Relaxed crystal structures

Tl2Zr(PO4)2 (P-3), relaxed in r2SCAN:
{"group": "P-3", "cell": {"a": 5.229, "c": 9.324}, "sites": [["Tl", "2d", "1/3", "2/3", 0.3549], ["Zr", "1a", 0, 0, 0], ["P", "2d", "1/3", "2/3", 0.8133], ["O", "2d", "1/3", "2/3", 0.6503], ["O", "6g", 0.0969, 0.3613, 0.8702]]}

ZrVO3(PO4) (P-3), relaxed in r2SCAN:
{"group": "P-3", "cell": {"a": 5.452, "c": 13.492}, "sites": [["Zr", "1a", 0, 0, 0], ["Zr", "1b", 0, 0, 0.5], ["P", "2d", "1/3", "2/3", 0.1196], ["V", "2d", "1/3", "2/3", 0.3669], ["O", "2d", "1/3", "2/3", 0.236], ["O", "6g", 0.1532, 0.3604, 0.0874], ["O", "6g", 0.2549, 0.346, 0.4101]]}

ZrVO3(PO4) (P-3), relaxed in PBEsol:
{"group": "P-3", "cell": {"a": 5.482, "c": 13.494}, "sites": [["Zr", "1a", 0, 0, 0], ["Zr", "1b", 0, 0, 0.5], ["P", "2d", "1/3", "2/3", 0.1191], ["V", "2d", "1/3", "2/3", 0.3668], ["O", "2d", "1/3", "2/3", 0.2361], ["O", "6g", 0.1813, 0.3588, 0.0869], ["O", "6g", 0.2436, 0.3445, 0.4101]]}

ZrVO3(PO4) (R-3), relaxed in r2SCAN:
{"group": "R-3", "cell": {"a": 5.448, "c": 40.488}, "sites": [["Zr", "3a", 0, 0, 0], ["Zr", "3b", 0, 0, 0.5], ["P", "6c", 0, 0, 0.7065], ["V", "6c", 0, 0, 0.789], ["O", "6c", 0, 0, 0.7454], ["O", "18f", 0.8475, 0.6397, 0.0291], ["O", "18f", 0.5891, 0.0127, 0.1367]]}

ZrVO3(PO4) (C2/m), relaxed in r2SCAN:
{"group": "C2/m", "cell": {"a": 13.915, "b": 5.544, "c": 9.628, "beta": 103.32}, "sites": [["Zr", "2a", 0, 0, 0], ["Zr", "2d", 0, 0.5, 0.5], ["V", "4i", 0.1386, 0.5, 0.2128], ["P", "4i", 0.1146, 0, 0.7061], ["O", "4i", 0.2704, 0.5, 0.2543], ["O", "8j", 0.095, 0.2571, 0.1151], ["O", "4i", 0.0973, 0.5, 0.3633], ["O", "4i", 0.0798, 0, 0.8448], ["O", "8j", 0.0815, 0.2286, 0.6211]]}

ZrVO3(PO4) (P-1), relaxed in r2SCAN:
{"group": "P-1", "cell": {"a": 7.439, "b": 5.462, "c": 9.5, "alpha": 89.93, "beta": 102.6, "gamma": 68.95}, "sites": [["Zr", "1a", 0, 0, 0], ["Zr", "1g", 0, 0.5, 0.5], ["V", "2i", 0.272, 0.3735, 0.21], ["P", "2i", 0.2344, 0.8807, 0.7086], ["O", "2i", 0.5354, 0.2135, 0.2491], ["O", "2i", 0.1675, 0.2254, 0.08], ["O", "2i", 0.2032, 0.6896, 0.1488], ["O", "2i", 0.1891, 0.3605, 0.3594], ["O", "2i", 0.1648, 0.8757, 0.8475], ["O", "2i", 0.1567, 0.1596, 0.6368], ["O", "2i", 0.1787, 0.6909, 0.6073]]}

ZrNbO3(PO4) (P-3), relaxed in r2SCAN:
{"group": "P-3", "cell": {"a": 5.488, "c": 13.956}, "sites": [["Zr", "1a", 0, 0, 0], ["Zr", "1b", 0, 0, 0.5], ["P", "2d", "1/3", "2/3", 0.1152], ["Nb", "2d", "1/3", "2/3", 0.365], ["O", "2d", "1/3", "2/3", 0.2278], ["O", "6g", 0.1701, 0.3608, 0.084], ["O", "6g", 0.2733, 0.332, 0.4119]]}
